Relaxed point defects in CuBSe2 (I-42d)

Each is one defect in a periodic cell, named by the atoms that it adds and removes. Nearby atoms may have rearranged, and its site needn't be the most stable one. Unless it was free, the lattice is the bulk crystal's, which may come from another functional.

P in place of one Se atom (B12Cu12PSe23, charge +1), loosely relaxed in r2SCAN:
48
Lattice="-7.9308 2.6436 -4.8357 -2.6436 7.9308 4.8357 2.6436 7.9308 -4.8357" pbc="T T T"
Cu -5.306 7.962 -7.227
Se -6.589 6.363 -6.01
Se -3.959 9.519 -6.033
Se -6.596 11.665 -6.044
B -5.318 5.213 -4.765
Cu -7.938 7.93 -4.81
Cu -2.649 7.937 -4.836
B -5.289 10.58 -4.84
B -0.008 10.587 -4.823
Cu -7.911 13.226 -4.815
Cu -2.649 13.262 -4.794
B -5.308 15.873 -4.821
Cu -7.839 2.778 -4.687
P -6.292 3.957 -3.62
Se -4.219 6.609 -3.618
Se 1.087 6.639 -3.634
Se -1.076 9.247 -3.619
Se -6.357 9.252 -3.624
Se -4.222 11.904 -3.615
Se -6.371 14.561 -3.605
Cu -7.844 5.177 -2.571
B -5.328 2.728 -2.42
Cu -2.654 5.301 -2.407
B -5.284 7.92 -2.421
B 0.004 7.936 -2.411
Cu -7.924 10.596 -2.423
Cu -2.649 10.574 -2.424
B -5.303 13.219 -2.41
B -0.002 13.236 -2.395
Se -1.321 1.574 -1.194
Se -3.957 3.748 -1.168
Se -6.628 6.833 -1.236
Se -1.309 6.853 -1.207
Se -3.963 9.01 -1.194
Se -9.257 9.054 -1.175
Se -6.594 12.129 -1.188
Se -1.317 12.141 -1.206
Se -3.961 14.308 -1.202
B -2.63 7.938 -0.008
Cu -5.273 10.571 0.039
B -2.629 13.227 0.009
Se -1.57 3.967 1.244
Se -3.702 6.636 1.222
Se -6.877 9.292 1.213
Se -1.564 9.266 1.215
Se -3.705 11.914 1.226
Cu -5.304 7.963 2.428
B -2.627 10.594 2.444

P in place of one Se atom (B12Cu12PSe23, atomic moments summing to 0.8 μB), relaxed in r2SCAN:
48
Lattice="-7.9308 2.6436 -4.8357 -2.6436 7.9308 4.8357 2.6436 7.9308 -4.8357" pbc="T T T"
Cu -5.298 7.934 -7.247
Se -3.962 9.512 -6.057
Se -6.611 11.659 -6.052
Se -6.596 6.35 -6.031
B -5.295 10.567 -4.862
B -5.324 5.204 -4.794
Cu -2.667 7.928 -4.845
Cu -7.924 13.223 -4.828
Cu -2.655 13.235 -4.824
Cu -7.842 2.767 -4.696
P -6.299 3.96 -3.63
Se -4.226 6.591 -3.628
Se 1.076 6.62 -3.641
Se -6.362 9.243 -3.633
Se -1.088 9.241 -3.637
Se -4.222 11.889 -3.632
Se -6.367 14.543 -3.623
Cu -7.841 5.17 -2.568
B -5.327 2.713 -2.472
Cu -2.649 5.295 -2.417
B -5.287 7.911 -2.435
B -0.004 7.929 -2.43
Cu -7.931 10.575 -2.425
Cu -2.647 10.568 -2.428
B -5.3 13.204 -2.428
B -0.009 13.229 -2.41
Cu -2.663 15.876 -2.413
Se -1.326 1.566 -1.208
Se -3.964 3.736 -1.201
Se -6.632 6.829 -1.248
Se -1.315 6.846 -1.214
Se -9.264 9.036 -1.175
Se -3.966 8.998 -1.206
Se -6.601 12.124 -1.208
Se -1.326 12.14 -1.212
Se -3.971 14.295 -1.21
B -2.66 2.649 -0.012
Cu -0.008 5.271 0.009
B -7.941 7.934 -0.006
B -2.638 7.929 -0.018
Cu -5.271 10.568 0.01
B -2.648 13.22 -0.011
Se -1.575 3.962 1.229
Se -3.718 6.62 1.209
Se -6.866 9.269 1.195
Se -1.572 9.255 1.209
Se -3.713 11.901 1.216
B -2.638 10.582 2.423

P in place of one Se atom (B24Cu24PSe47, charge -1), relaxed in r2SCAN:
96
Lattice="-7.9308 -7.9308 -4.8357 -7.9308 7.9308 4.8357 -5.2872 5.2872 -9.6713" pbc="T T T"
Cu -13.105 -2.536 -14.408
P -11.631 -1.321 -13.301
Cu -13.125 -0.111 -12.2
Se -11.893 -3.687 -10.898
Se -17.177 1.572 -10.881
Se -11.914 1.556 -10.9
Cu -10.59 -5.264 -9.697
Cu -15.857 -0.003 -9.675
Cu -10.572 0.011 -9.687
B -13.211 2.639 -9.686
B -18.498 2.662 -9.677
B -7.919 2.658 -9.672
Cu -10.584 5.275 -9.665
Se -9.012 -3.967 -8.466
Se -12.147 -1.319 -8.47
Se -14.295 1.327 -8.461
Se -9.001 1.324 -8.473
Se -17.443 3.976 -8.466
Se -12.146 3.959 -8.457
Se -6.834 3.989 -8.485
Se -14.299 6.61 -8.466
Se -9.012 6.608 -8.467
Cu -10.584 -2.647 -7.254
B -13.216 0.002 -7.258
B -7.924 0.006 -7.257
Cu -15.881 2.648 -7.259
Cu -10.564 2.639 -7.254
Cu -5.282 2.67 -7.253
B -13.218 5.293 -7.255
B -7.918 5.291 -7.261
B -18.563 5.382 -7.339
Cu -10.569 7.943 -7.255
Cu -15.869 7.935 -7.248
Se -6.602 1.083 -6.053
Se -17.182 6.37 -6.054
Se -6.609 6.376 -6.057
Se -9.247 -6.375 -6.04
Se -14.532 -1.076 -6.038
Se -9.247 -1.077 -6.05
Se -11.894 1.077 -6.046
Se -14.541 4.218 -6.047
Se -9.245 4.215 -6.05
Se -11.892 6.367 -6.047
Se -14.536 9.498 -6.042
B -5.29 5.287 -4.86
B -10.563 -5.293 -4.841
Cu -7.922 -2.653 -4.85
B -10.571 -0.007 -4.839
B -5.286 0 -4.84
Cu -7.94 2.637 -4.833
Cu -13.221 2.653 -4.84
B -15.873 5.299 -4.844
B -10.57 5.285 -4.836
Cu -13.231 7.922 -4.823
Se -9.481 -3.982 -3.624
Se -11.649 -1.327 -3.627
Se -6.358 -1.329 -3.634
Se -14.791 1.323 -3.627
Se -9.497 1.313 -3.627
Se -4.208 1.328 -3.639
Se -11.646 3.962 -3.628
Se -6.366 3.967 -3.635
Se -14.785 6.597 -3.613
Se -9.496 6.613 -3.627
Se -11.652 9.258 -3.631
B -10.562 -2.656 -2.429
B -5.28 -2.663 -2.416
Cu -13.227 -0.008 -2.407
Cu -7.92 -0.009 -2.423
Cu -2.644 0.01 -2.42
B -10.58 2.63 -2.409
B -5.287 2.644 -2.427
B -15.865 2.651 -2.405
Cu -13.213 5.268 -2.396
Cu -7.925 5.295 -2.416
B -10.577 7.936 -2.421
Se -9.252 -1.568 -1.217
Se -3.966 -1.569 -1.213
Se -11.9 1.567 -1.206
Se -6.605 1.564 -1.212
Se -14.535 3.694 -1.201
Se -9.25 3.716 -1.214
Se -3.963 3.713 -1.216
Se -11.891 6.856 -1.209
Se -9.256 9.011 -1.211
Cu -10.584 0.004 -0.012
B -7.929 2.641 -0.004
Cu -10.592 5.271 0.015
Cu -5.278 5.277 -0.001
B -7.933 7.933 0.001
B -13.282 2.554 0.079
Se -12.155 3.954 1.21
Se -6.856 3.965 1.208
Se -9.006 6.603 1.207
B -7.921 5.291 2.429
Se -6.623 6.372 3.638
